Relaxed surfaces of GaMn5N2 (Cmmm)

Miller indices refer to the conventional cell with roughly a = 4.0 Å, b = 12.0 Å, c = 4.0 Å. A slab's termination, or an adsorbate's site, needn't be the most stable one. Unless it was free, the lattice is the bulk crystal's, which may come from another functional.

A (010) slab (2 Ga, 10 Mn and 4 N atoms), relaxed in r2SCAN:
16
Lattice="3.9744 0 0 0 4.012 0 0 0 24.2056" pbc="T T F"
N 1.987 0 7.112
Mn 0 0 7.223
Mn 1.987 2.006 7.239
Mn 1.987 0 9.084
Ga 0 2.006 9.147
Mn 0 0 11.005
N 1.987 0 11.07
Mn 1.987 2.006 11.076
Mn 1.987 0 13.13
N 1.987 2.006 13.136
Mn 0 2.006 13.201
Ga 0 0 15.059
Mn 1.987 2.006 15.122
Mn 1.987 0 16.967
Mn 0 2.006 16.983
N 1.987 2.006 17.094
